Relaxed structures from a DFT study of Sb substituting for Si at the coincidence interface of B20 CoSi(001) with O-terminated α-quartz SiO2(0001)

They can include metastable forms and reference structures, such as a clean host or a free molecule. Learned potentials proposed many of the starting structures, and made any amorphous part.

A periodic cell (Co81O84Si116), relaxed in r2SCAN with the first 53 atoms held:
281
Lattice="8.7644 0 0 -4.3822 17.5288 0 0.4487 0.4788 22.386" pbc="T T T"
Si 4.961 2.106 0.055
Si 5.24 7.024 0.192
Co 1.742 8.999 0.379
Si 0.798 11.449 0.407
Si 0.875 2.585 0.453
Si -3.545 15.672 0.505
Si 0.904 15.664 0.513
Co 1.72 0.313 0.612
Co 6.08 4.742 0.554
Co 1.71 4.808 0.555
Si 0.775 6.864 0.585
Co 6.117 9.206 0.722
Co 1.696 13.531 0.729
Co 6.09 0.322 0.773
Co -2.66 13.545 0.801
Si -0.496 4.602 1.247
Si 8.269 0.207 1.279
Si -0.508 8.976 1.32
Si 3.877 13.313 1.329
Si 3.868 0.141 1.441
Co 3.057 2.437 1.383
Si 3.843 4.599 1.356
Co -1.408 6.84 1.446
Co 3.075 6.915 1.446
Si 3.875 9.056 1.356
Co -1.292 11.284 1.366
Si -0.504 13.457 1.439
Co 7.423 2.461 1.516
Co 2.893 11.208 1.535
Co -1.381 15.606 1.588
Co 3.031 15.618 1.562
Si 5.923 9.866 20.24
Si 1.779 1.91 20.289
Si 1.935 6.838 20.293
Si 1.665 12.05 20.29
Si -2.712 14.77 20.303
Si 1.408 17.558 20.334
Si 5.902 5.007 20.362
O 5.599 11.293 20.96
O 2.257 5.487 21.055
O 2.32 0.68 21.152
O 5.605 1.396 21.216
O 0.958 2.953 21.24
O -2.026 13.551 21.185
O 5.63 6.295 21.336
O 5.339 15.816 21.296
O 1.158 16.252 21.252
O 1.503 8 21.426
O 6.083 8.739 21.401
O 1.635 10.843 21.438
O 1.351 13.187 21.415
O 6.093 3.86 21.544
Si -2.283 12.115 22.076
Co 0.836 1.567 2.69
Co 5.19 1.59 2.743
Si 1.707 3.797 2.696
Si 6.037 3.792 2.657
Co 0.843 5.941 2.71
Co 5.187 5.953 2.684
Si 1.69 8.198 2.691
Si 6.043 8.172 2.725
Co 0.758 10.285 2.691
Co 5.198 10.339 2.785
Si -2.735 12.514 2.774
Si 1.659 12.566 2.788
Co 0.802 14.728 2.838
Co 5.15 14.712 2.781
Si -2.724 16.947 2.788
Si 1.687 16.945 2.814
Si -1.322 5.95 3.528
Si 3.068 5.972 3.542
Si -1.353 10.355 3.537
Si 3.048 1.588 3.564
Si 7.444 1.594 3.575
Co -0.405 3.724 3.606
Co 3.937 3.713 3.612
Co -0.437 8.094 3.617
Co 3.944 8.116 3.634
Si 3.046 10.354 3.58
Si -1.355 14.734 3.642
Si 3.039 14.735 3.631
Co -0.462 12.482 3.665
Co 3.912 12.481 3.679
Co -0.454 16.879 3.7
Co 3.941 16.888 3.681
Co 1.723 0.278 4.95
Co 6.138 0.268 4.949
Co 1.759 4.629 4.886
Co 6.146 4.631 4.862
Si 0.89 6.775 4.928
Si 5.274 6.771 4.912
Co 1.742 9.031 4.879
Co 6.114 9.024 4.888
Co -2.671 13.41 4.941
Si 0.87 2.401 4.972
Si 5.264 2.402 4.955
Si 0.857 11.164 4.951
Si 5.243 11.173 4.981
Co 1.732 13.399 4.957
Si -3.544 15.562 5.014
Si 0.862 15.566 5.02
Si -0.486 4.597 5.748
Si 3.894 4.587 5.741
Si -0.516 8.983 5.732
Si 3.856 0.204 5.84
Si 8.242 0.218 5.841
Co 3.013 2.422 5.833
Co 7.411 2.458 5.828
Co -1.347 6.819 5.778
Co 3.025 6.832 5.785
Si 3.88 8.977 5.76
Co -1.385 11.224 5.832
Co 2.969 11.223 5.845
Si -0.525 13.361 5.8
Si 3.865 13.353 5.814
Co -1.409 15.62 5.856
Co 2.992 15.624 5.879
Co 5.245 5.932 7.037
Co 0.827 10.245 7.047
Co 5.248 1.497 7.079
Co 0.869 5.885 7.075
Si 1.722 8.123 7.137
Si 6.094 8.16 7.087
Co 5.17 10.294 7.097
Co 0.804 14.671 7.101
Co 0.75 1.541 7.156
Si 1.698 3.726 7.156
Si 6.128 3.793 7.157
Si -2.736 12.543 7.198
Co 5.135 14.72 7.159
Si -2.74 16.924 7.227
Si 1.631 12.472 7.337
Si 1.674 16.921 7.297
Co 3.999 3.735 7.881
Si 3.117 5.963 7.913
Co -0.399 8.134 7.928
Si 3 10.277 7.923
Si 2.927 14.596 7.914
Si -1.385 14.661 7.89
Si 3.199 1.567 8.015
Co -0.448 3.695 8.024
Si -1.182 6.037 7.977
Co 3.936 8.092 8.014
Si -1.243 10.424 8.001
Co 3.885 12.473 8.011
Co -0.549 12.576 8.03
Si 7.386 1.508 8.066
Co -0.478 16.787 8.092
Co 3.865 16.903 8.202
Co 1.739 0.417 9.22
Co 1.901 4.651 9.244
Co 6.288 4.89 9.22
Co 6.148 9.076 9.156
Co 5.896 2.659 9.309
Si 5.348 6.866 9.323
Co -2.76 13.376 9.35
Co 1.599 15.767 9.346
Si 0.86 6.743 9.435
Co 1.77 8.899 9.383
Co 0.683 11.083 9.422
Si 5.232 11.115 9.437
Si 1.081 2.542 9.614
Co 5.312 0.469 9.704
Co 1.827 13.223 9.651
Si -2.849 15.713 9.674
Co 3.864 14.894 9.822
Si 4.15 4.661 9.901
Co 3.405 2.443 10.034
Si -0.491 9.182 9.986
Co 2.926 11.041 9.975
Co -0.612 14.936 9.951
Si 7.73 3.455 10.225
Co 3.055 6.696 10.192
Co -1.267 7.122 10.169
Si 4.03 9.014 10.15
Si 3.058 17.109 10.329
Si -0.817 12.613 10.366
Si -1.004 17.297 10.537
Si 4.055 12.852 10.628
Si 1.647 14.652 11.299
Si 5.606 1.828 11.366
Si 1.92 5.104 11.412
Si 1.6 10.012 11.418
O 4.039 8.056 11.586
O 3.812 17.592 11.717
O 7.211 6.721 11.921
O -1.176 12.202 11.94
O 0.152 14.964 12.011
O 4.238 2.462 12.06
O 0.447 5.021 12.106
O 0.135 9.985 12.209
O -1.274 17.092 12.176
O 4.289 12.725 12.256
O 2.804 4.524 12.648
O 6.612 1.861 12.667
O 2.531 14.672 12.685
O 2.486 9.715 12.779
Si -0.591 5.97 12.934
Si 7.908 0.951 13.056
Si 3.591 8.582 13.084
Si -0.568 11.192 13.052
Si -0.494 16.015 13.105
Si 3.719 3.391 13.306
Si 3.656 13.719 13.36
O 0.381 1.876 13.538
O 0.333 7.003 13.787
O 4.835 9.243 13.832
O 0.512 12.026 13.915
O 0.621 16.82 13.933
O 7.397 4.992 13.97
O 2.954 7.387 13.959
O -1.624 10.456 14.001
O 4.808 14.657 13.954
O 4.897 4.143 14.067
O -1.407 15.168 14.115
O 2.889 2.407 14.26
O 3.129 17.518 14.288
O 2.99 12.82 14.513
Si 1.417 2.013 14.794
Si 1.587 7.062 14.787
Si 6.027 9.644 14.831
Si 6.195 4.545 14.932
Si -2.683 14.611 14.93
Si 1.767 17.085 15.041
Si 1.608 12.229 15.087
O 1.488 0.569 15.492
O 1.792 5.658 15.549
O 6.58 8.293 15.532
O -2.422 13.109 15.474
O 6.615 3.23 15.767
O 1.288 8.239 15.844
O 1.952 10.808 15.752
O 2.073 15.714 15.828
O 1.009 3.15 15.868
O 5.819 5.767 15.927
O 5.667 0.749 16.023
O 5.506 10.642 15.989
O 1.033 13.284 16.176
O -3.001 15.54 16.197
Si 1.408 4.522 16.636
Si 6.103 7.193 16.628
Si 5.863 12.079 16.633
Si 1.497 9.584 16.689
Si -3.024 17.063 16.718
Si 6.028 2.131 16.801
Si 1.474 14.668 16.905
O 4.718 7.692 17.309
O 4.51 12.592 17.342
O 0.102 9.987 17.391
O 4.705 2.712 17.511
O 0.102 4.959 17.479
O 4.341 17.254 17.503
O 2.69 4.372 17.612
O 0.167 15.328 17.566
O -1.715 17.257 17.638
O 7.263 7.039 17.748
O -1.697 11.921 17.712
O 2.649 9.336 17.78
O 7.18 1.858 17.89
O 2.624 14.35 17.998
Si 3.829 8.453 18.422
Si -0.634 10.95 18.449
Si 3.778 3.581 18.512
Si -0.537 5.996 18.538
Si -0.672 16.366 18.485
Si 8.163 0.789 18.596
Si 3.78 13.366 18.551
O 0.7 1.536 19.14
O 0.342 17.443 19.13
O 4.756 9.505 19.224
O 0.462 11.85 19.235
O 4.74 4.629 19.325
O 0.649 6.786 19.285
O 4.91 14.191 19.334
O 3.204 7.389 19.448
O -1.419 10 19.494
O 3.055 12.274 19.519
O -1.5 15.441 19.507
O 3.038 2.635 19.562
O 7.301 5.186 19.597
O 2.915 17.559 19.733

A periodic cell (Co81O84SbSi115), relaxed in r2SCAN with the first 53 atoms held:
281
Lattice="8.7644 0 0 -4.3822 17.5288 0 0.4487 0.4788 22.386" pbc="T T T"
Si 4.961 2.106 0.055
Si 5.24 7.024 0.192
Co 1.742 8.999 0.379
Si 0.798 11.449 0.407
Si 0.875 2.585 0.453
Si -3.545 15.672 0.505
Si 0.904 15.664 0.513
Co 1.72 0.313 0.612
Co 6.08 4.742 0.554
Co 1.71 4.808 0.555
Si 0.775 6.864 0.585
Co 6.117 9.206 0.722
Co 1.696 13.531 0.729
Co 6.09 0.322 0.773
Co -2.66 13.545 0.801
Si -0.496 4.602 1.247
Si 8.269 0.207 1.279
Si -0.508 8.976 1.32
Si 3.877 13.313 1.329
Si 3.868 0.141 1.441
Co 3.057 2.437 1.383
Si 3.843 4.599 1.356
Co -1.408 6.84 1.446
Co 3.075 6.915 1.446
Si 3.875 9.056 1.356
Co -1.292 11.284 1.366
Si -0.504 13.457 1.439
Co 7.423 2.461 1.516
Co 2.893 11.208 1.535
Co -1.381 15.606 1.588
Co 3.031 15.618 1.562
Si 5.923 9.866 20.24
Si 1.779 1.91 20.289
Si 1.935 6.838 20.293
Si 1.665 12.05 20.29
Si -2.712 14.77 20.303
Si 1.408 17.558 20.334
Si 5.902 5.007 20.362
O 5.599 11.293 20.96
O 2.257 5.487 21.055
O 2.32 0.68 21.152
O 5.605 1.396 21.216
O 0.958 2.953 21.24
O -2.026 13.551 21.185
O 5.63 6.295 21.336
O 5.339 15.816 21.296
O 1.158 16.252 21.252
O 1.503 8 21.426
O 6.083 8.739 21.401
O 1.635 10.843 21.438
O 1.351 13.187 21.415
O 6.093 3.86 21.544
Si -2.283 12.115 22.076
Si 6.033 3.792 2.65
Co 0.835 1.565 2.683
Co 5.189 1.589 2.732
Si 1.704 3.797 2.686
Co 0.834 5.942 2.708
Co 5.181 5.954 2.684
Si 1.685 8.198 2.694
Si 6.036 8.172 2.728
Co 0.751 10.284 2.697
Co 5.191 10.337 2.791
Si -2.738 12.51 2.776
Si 1.655 12.561 2.792
Co 0.801 14.722 2.841
Co 5.15 14.708 2.782
Si -2.725 16.941 2.781
Si 1.684 16.938 2.81
Si -1.335 5.949 3.525
Si 3.061 5.974 3.539
Si -1.361 10.351 3.545
Si 3.049 1.583 3.554
Si 7.441 1.584 3.564
Co -0.408 3.723 3.591
Co 3.931 3.71 3.596
Co -0.449 8.094 3.62
Co 3.934 8.117 3.635
Si 3.034 10.351 3.588
Si -1.355 14.728 3.645
Si 3.037 14.727 3.632
Co -0.465 12.477 3.673
Co 3.906 12.477 3.685
Co -0.453 16.869 3.697
Co 3.942 16.88 3.673
Co 1.735 0.268 4.933
Co 6.132 0.256 4.94
Si 0.87 2.392 4.944
Si 5.255 2.392 4.931
Co 1.75 4.627 4.865
Co 6.126 4.621 4.851
Si 0.872 6.771 4.924
Si 5.251 6.763 4.914
Co 1.718 9.024 4.892
Co 6.096 9.018 4.897
Co -2.667 13.403 4.945
Si 0.844 11.158 4.968
Si 5.234 11.169 4.987
Co 1.722 13.397 4.968
Si -3.541 15.553 5.013
Si 0.859 15.557 5.032
Si -0.503 4.585 5.718
Si 3.881 4.569 5.723
Si 3.854 0.205 5.832
Si 8.245 0.198 5.821
Co 3.013 2.417 5.824
Co 7.398 2.443 5.793
Co -1.38 6.818 5.774
Co 3.005 6.82 5.793
Si -0.539 8.97 5.752
Si 3.857 8.968 5.765
Co -1.394 11.21 5.846
Si 3.853 13.349 5.826
Si -0.521 13.358 5.813
Co 2.955 11.229 5.851
Co -1.397 15.624 5.867
Co 2.991 15.605 5.875
Co 5.201 5.886 7.04
Co 0.772 1.525 7.093
Co 5.206 1.51 7.056
Si 1.691 3.725 7.104
Si 6.087 3.712 7.144
Co 0.825 5.891 7.058
Si 1.673 8.112 7.141
Si 6.054 8.138 7.1
Co 0.786 10.239 7.075
Co 5.151 10.286 7.098
Co 0.809 14.679 7.136
Si -2.744 12.529 7.204
Co 5.139 14.692 7.151
Si -2.722 16.917 7.217
Si 1.681 16.948 7.279
Si 1.628 12.478 7.374
Co -0.418 3.742 7.934
Co 3.944 3.721 7.898
Si 3.05 5.928 7.909
Si 7.46 5.956 7.906
Si 2.992 10.294 7.913
Si -1.373 14.662 7.884
Si 7.396 1.523 7.978
Co 3.914 8.049 8.01
Co -0.479 8.09 7.993
Si -1.272 10.381 8.03
Co 3.879 12.464 8.044
Co -0.568 12.552 8.016
Si 2.939 14.656 7.951
Si 3.164 1.582 8.06
Co -0.445 16.858 8.149
Co 3.893 16.887 8.108
Co 1.694 0.368 9.22
Co 1.722 4.623 9.238
Co 6.164 4.665 9.177
Co 6.067 9.029 9.174
Si 5.284 6.752 9.299
Co 1.799 8.923 9.261
Si 0.844 6.771 9.382
Co 0.706 11.146 9.431
Co -2.74 13.377 9.35
Co 1.689 15.993 9.402
Si 0.8 2.426 9.503
Si 5.245 11.131 9.453
Co 5.438 0.848 9.576
Co 1.88 13.336 9.631
Si -2.714 15.705 9.726
Co 3.943 14.981 9.829
Co 7.23 2.62 9.868
Si 4.038 4.643 9.903
Co -0.526 14.897 9.909
Co 2.957 11.111 10.02
Co 3.098 2.503 10.091
Co -1.35 6.827 10.1
Si 3.962 9.023 10.119
Si -0.481 4.663 10.15
Co 2.985 6.661 10.188
Si 3.163 17.553 10.19
Sb -0.534 9.15 10.424
Si -0.809 12.642 10.374
Si -0.86 17.598 10.467
Si 4.085 12.924 10.65
Si 1.652 14.815 11.262
Si 5.665 2.118 11.369
Si 1.924 5.09 11.39
O 3.956 8.033 11.539
O 3.8 17.685 11.723
Si 2.125 10.588 11.847
O 0.248 4.903 11.878
O 4.245 2.723 12
O 7.055 6.619 11.967
O -1.166 12.254 11.964
O 0.145 15 11.997
O -1.103 17.234 12.085
O 4.346 12.927 12.291
O 2.553 14.86 12.632
O 0.739 10.626 12.656
O 6.505 1.879 12.773
O 2.57 4.542 12.779
Si -0.684 5.896 12.916
O 2.997 9.896 13.025
Si 7.848 0.997 13.077
Si 3.789 8.5 13.108
Si -0.528 16.067 13.052
Si -0.524 11.459 13.212
Si 3.657 3.48 13.329
Si 3.568 13.842 13.371
O 0.328 1.918 13.572
O 0.416 6.843 13.64
O 5.18 8.837 13.805
O 2.974 7.385 13.933
O -1.489 10.369 13.898
O -1.612 15.249 13.916
O 7.411 4.902 13.993
O 0.545 16.741 14.036
O 4.808 4.273 14.102
O 2.895 2.382 14.214
O 4.613 14.727 14.182
O 0.108 12.456 14.307
O 2.738 12.853 14.334
O 3.083 17.522 14.282
Si 1.596 7.054 14.728
Si 1.416 2.031 14.781
Si 6.191 9.591 14.804
Si 6.156 4.572 14.948
Si -2.732 14.67 14.925
Si 1.741 17.081 15.063
Si 1.467 12.361 15.186
O -2.443 13.159 15.436
O 1.491 0.595 15.491
O 1.796 5.712 15.59
O 1.216 8.287 15.693
O 6.788 8.387 15.708
O 1.797 10.86 15.658
O 1.048 3.187 15.849
O 6.529 3.25 15.779
O 5.508 10.683 15.792
O 5.885 5.854 15.892
O 2.113 15.742 15.882
O 5.637 0.751 16.037
O -2.866 15.58 16.236
O 1.19 13.307 16.449
Si 1.419 4.545 16.647
Si 1.472 9.594 16.599
Si 5.854 12.078 16.554
Si 6.171 7.237 16.677
Si -2.991 17.104 16.731
Si 5.998 2.127 16.816
Si 1.56 14.763 17.037
O 4.759 7.72 17.304
O 4.499 12.576 17.298
O 0.134 9.943 17.426
O 4.685 2.698 17.544
O 0.1 4.944 17.487
O 4.359 17.263 17.497
O 2.699 4.394 17.621
O 2.697 9.33 17.611
O -1.698 11.856 17.62
O 0.222 15.408 17.637
O -1.703 17.338 17.67
O 7.254 7.01 17.844
O 7.185 1.863 17.869
O 2.736 14.487 18.109
Si 3.826 8.478 18.384
Si -0.632 10.936 18.432
Si 3.772 3.593 18.529
Si 3.809 13.357 18.543
Si -0.681 16.423 18.517
Si 8.164 0.794 18.586
Si -0.53 5.955 18.577
O 0.695 1.545 19.14
O 4.733 9.521 19.227
O 0.439 11.846 19.247
O 0.317 17.508 19.162
O 4.741 4.649 19.32
O 0.645 6.763 19.305
O 4.977 14.112 19.326
O 3.162 7.427 19.402
O -1.434 9.999 19.475
O 3.036 12.268 19.478
O -1.517 15.474 19.507
O 3.03 2.657 19.58
O 7.321 5.128 19.626
O 2.907 17.556 19.711

A periodic cell (Co81O84SbSi115), relaxed in r2SCAN with the first 53 atoms held:
281
Lattice="8.7644 0 0 -4.3822 17.5288 0 0.4487 0.4788 22.386" pbc="T T T"
Si 4.961 2.106 0.055
Si 5.24 7.024 0.192
Co 1.742 8.999 0.379
Si 0.798 11.449 0.407
Si 0.875 2.585 0.453
Si -3.545 15.672 0.505
Si 0.904 15.664 0.513
Co 1.72 0.313 0.612
Co 6.08 4.742 0.554
Co 1.71 4.808 0.555
Si 0.775 6.864 0.585
Co 6.117 9.206 0.722
Co 1.696 13.531 0.729
Co 6.09 0.322 0.773
Co -2.66 13.545 0.801
Si -0.496 4.602 1.247
Si 8.269 0.207 1.279
Si -0.508 8.976 1.32
Si 3.877 13.313 1.329
Si 3.868 0.141 1.441
Co 3.057 2.437 1.383
Si 3.843 4.599 1.356
Co -1.408 6.84 1.446
Co 3.075 6.915 1.446
Si 3.875 9.056 1.356
Co -1.292 11.284 1.366
Si -0.504 13.457 1.439
Co 7.423 2.461 1.516
Co 2.893 11.208 1.535
Co -1.381 15.606 1.588
Co 3.031 15.618 1.562
Si 5.923 9.866 20.24
Si 1.779 1.91 20.289
Si 1.935 6.838 20.293
Si 1.665 12.05 20.29
Si -2.712 14.77 20.303
Si 1.408 17.558 20.334
Si 5.902 5.007 20.362
O 5.599 11.293 20.96
O 2.257 5.487 21.055
O 2.32 0.68 21.152
O 5.605 1.396 21.216
O 0.958 2.953 21.24
O -2.026 13.551 21.185
O 5.63 6.295 21.336
O 5.339 15.816 21.296
O 1.158 16.252 21.252
O 1.503 8 21.426
O 6.083 8.739 21.401
O 1.635 10.843 21.438
O 1.351 13.187 21.415
O 6.093 3.86 21.544
Si -2.283 12.115 22.076
Si 6.035 3.792 2.649
Co 0.839 1.564 2.682
Co 5.192 1.589 2.731
Si 1.708 3.797 2.685
Co 0.839 5.942 2.707
Co 5.184 5.954 2.681
Si 1.689 8.2 2.693
Si 6.039 8.174 2.729
Co 0.755 10.286 2.699
Co 5.196 10.337 2.796
Si -2.735 12.512 2.785
Si 1.661 12.563 2.798
Co 0.806 14.72 2.844
Co 5.154 14.707 2.785
Si -2.721 16.94 2.782
Si 1.687 16.936 2.811
Si -1.33 5.946 3.52
Si 3.066 5.975 3.538
Si -1.356 10.354 3.548
Si 3.054 1.583 3.554
Si 7.446 1.584 3.562
Co -0.404 3.722 3.589
Co 3.935 3.711 3.596
Co -0.443 8.093 3.616
Co 3.94 8.118 3.641
Si 3.045 10.356 3.591
Si 3.042 14.726 3.636
Co -0.46 12.48 3.68
Co 3.913 12.477 3.699
Si -1.351 14.727 3.65
Co -0.449 16.866 3.7
Co 3.947 16.877 3.675
Co 6.131 4.62 4.85
Co 1.743 0.269 4.932
Co 6.14 0.259 4.936
Si 0.878 2.394 4.941
Si 5.261 2.394 4.929
Co 1.759 4.627 4.867
Si 0.883 6.771 4.922
Si 5.254 6.757 4.913
Co 1.739 9.028 4.888
Co 6.098 9.019 4.901
Si 0.858 11.162 4.97
Si 5.238 11.17 5.012
Co -2.658 13.404 4.961
Co 1.736 13.394 4.98
Si -3.531 15.553 5.018
Si 0.864 15.555 5.036
Si -0.495 4.582 5.717
Si 3.89 4.568 5.727
Si -0.528 8.966 5.734
Si 3.862 0.208 5.831
Si 8.254 0.202 5.816
Co 3.023 2.42 5.823
Co 7.404 2.447 5.79
Co -1.378 6.803 5.76
Co 3.021 6.815 5.791
Si 3.871 8.976 5.783
Co -1.389 11.207 5.845
Si -0.517 13.355 5.831
Co 2.975 11.225 5.878
Si 3.864 13.348 5.854
Co -1.388 15.622 5.881
Co 2.995 15.611 5.877
Co 5.211 5.883 7.05
Co 0.777 1.532 7.088
Co 5.221 1.514 7.053
Si 1.701 3.72 7.109
Co 0.844 5.879 7.052
Si 1.706 8.108 7.128
Si 6.053 8.124 7.087
Co 0.821 10.221 7.057
Co 5.168 10.285 7.138
Co 0.821 14.679 7.144
Co 5.152 14.709 7.149
Si 6.098 3.714 7.15
Si -2.729 12.549 7.245
Si -2.712 16.927 7.215
Si 1.698 16.955 7.275
Si 1.653 12.477 7.368
Co -0.413 3.742 7.942
Co 3.957 3.721 7.905
Si 3.058 5.914 7.917
Si 7.475 5.952 7.906
Co -0.438 8.043 7.91
Si -1.333 14.687 7.931
Si 7.401 1.532 7.973
Co 3.906 8.039 8.033
Si 2.995 10.283 7.961
Si -1.239 10.352 7.988
Co -0.547 12.534 8.028
Si 2.949 14.675 7.956
Si 3.185 1.587 8.066
Co 3.903 12.494 8.104
Co -0.423 16.879 8.127
Co 3.905 16.908 8.101
Co 1.695 0.394 9.212
Co 1.725 4.609 9.248
Co 6.186 4.677 9.189
Co 6.158 8.934 9.176
Si 5.319 6.745 9.318
Si 0.845 6.751 9.399
Co 1.765 8.861 9.389
Co 0.681 11.053 9.422
Co -2.651 13.521 9.378
Co 1.701 16.048 9.423
Si 0.796 2.432 9.515
Co 5.406 0.867 9.591
Co 1.731 13.375 9.617
Co 3.925 15.04 9.839
Si -2.737 15.766 9.786
Co 7.222 2.615 9.869
Si 4.057 4.633 9.914
Sb 5.455 11.129 9.941
Si -0.467 9.044 9.95
Co 2.889 11.057 10.015
Co -0.516 15.111 9.972
Co 3.107 2.502 10.099
Co -1.291 6.932 10.117
Si 3.938 8.912 10.136
Si -0.483 4.69 10.157
Co 2.996 6.629 10.203
Si 3.185 17.613 10.189
Si -0.577 12.792 10.366
Si -0.887 17.569 10.502
Si 3.789 13.035 10.623
Si 1.655 14.84 11.296
Si 5.671 2.108 11.392
Si 1.921 5.059 11.399
Si 1.575 9.958 11.42
O 4.036 8 11.588
O 3.809 17.698 11.735
O 0.237 4.914 11.883
O -1.027 12.326 11.916
O 4.249 2.714 12.015
O 7.16 6.767 11.978
O 0.147 15.099 12.01
O -1.157 17.295 12.144
O 0.125 10.012 12.223
O 4.146 12.827 12.228
O 2.503 14.812 12.708
O 6.525 1.888 12.791
O 2.555 4.518 12.793
O 2.458 9.637 12.78
Si -0.65 5.953 12.925
Si -0.533 11.259 13.034
Si 7.876 1.013 13.09
Si 3.618 8.561 13.08
Si -0.495 16.158 13.093
Si 3.661 3.475 13.341
Si 3.602 13.826 13.375
O 0.357 1.945 13.568
O 0.493 6.825 13.662
O 4.854 9.288 13.78
O -1.654 10.557 13.941
O 4.8 14.715 13.939
O 7.389 4.975 13.981
O 3.047 7.376 14.013
O 0.537 12.04 13.95
O 0.618 16.881 13.986
O 4.815 4.281 14.091
O -1.46 15.308 14.059
O 2.918 2.384 14.249
O 3.148 17.544 14.313
O 2.975 12.917 14.541
Si 1.428 2.046 14.793
Si 1.643 7.058 14.77
Si 6.032 9.713 14.789
Si 6.156 4.586 14.943
Si -2.684 14.686 14.906
Si 1.622 12.266 15.12
Si 1.788 17.108 15.069
O 1.492 0.611 15.502
O 6.589 8.367 15.511
O -2.401 13.185 15.455
O 1.836 5.727 15.643
O 1.226 8.307 15.704
O 6.546 3.255 15.759
O 2.003 10.849 15.774
O 2.088 15.72 15.833
O 1.047 3.205 15.853
O 5.852 5.832 15.922
O 5.502 10.712 15.941
O 5.696 0.75 16.079
O 1.024 13.299 16.215
O -3.01 15.584 16.193
Si 6.133 7.261 16.618
Si 1.49 9.592 16.641
Si 5.874 12.14 16.603
Si 1.415 4.552 16.67
Si -3.036 17.101 16.723
Si 6.016 2.154 16.822
Si 1.473 14.692 16.92
O 4.752 7.73 17.318
O 4.519 12.64 17.323
O 0.103 10.007 17.356
O 4.682 2.717 17.521
O 0.082 4.966 17.479
O 4.317 17.299 17.485
O 0.161 15.365 17.555
O 2.672 4.383 17.666
O 7.301 7.091 17.727
O 2.624 9.265 17.73
O -1.688 11.945 17.681
O -1.737 17.283 17.66
O 7.184 1.925 17.907
O 2.617 14.375 18.019
Si 3.826 8.454 18.424
Si -0.638 10.961 18.425
Si 3.772 3.583 18.537
Si -0.54 6.021 18.532
Si 3.776 13.38 18.548
Si -0.685 16.384 18.489
Si 8.153 0.826 18.592
O 0.703 1.552 19.134
O 0.332 17.455 19.139
O 4.724 9.519 19.243
O 0.456 11.84 19.238
O 4.739 4.632 19.332
O 0.653 6.792 19.282
O 4.905 14.191 19.343
O 3.209 7.382 19.447
O -1.44 10.002 19.454
O 3.048 12.273 19.5
O -1.502 15.44 19.502
O 3.05 2.629 19.586
O 7.288 5.215 19.581
O 2.909 17.577 19.718
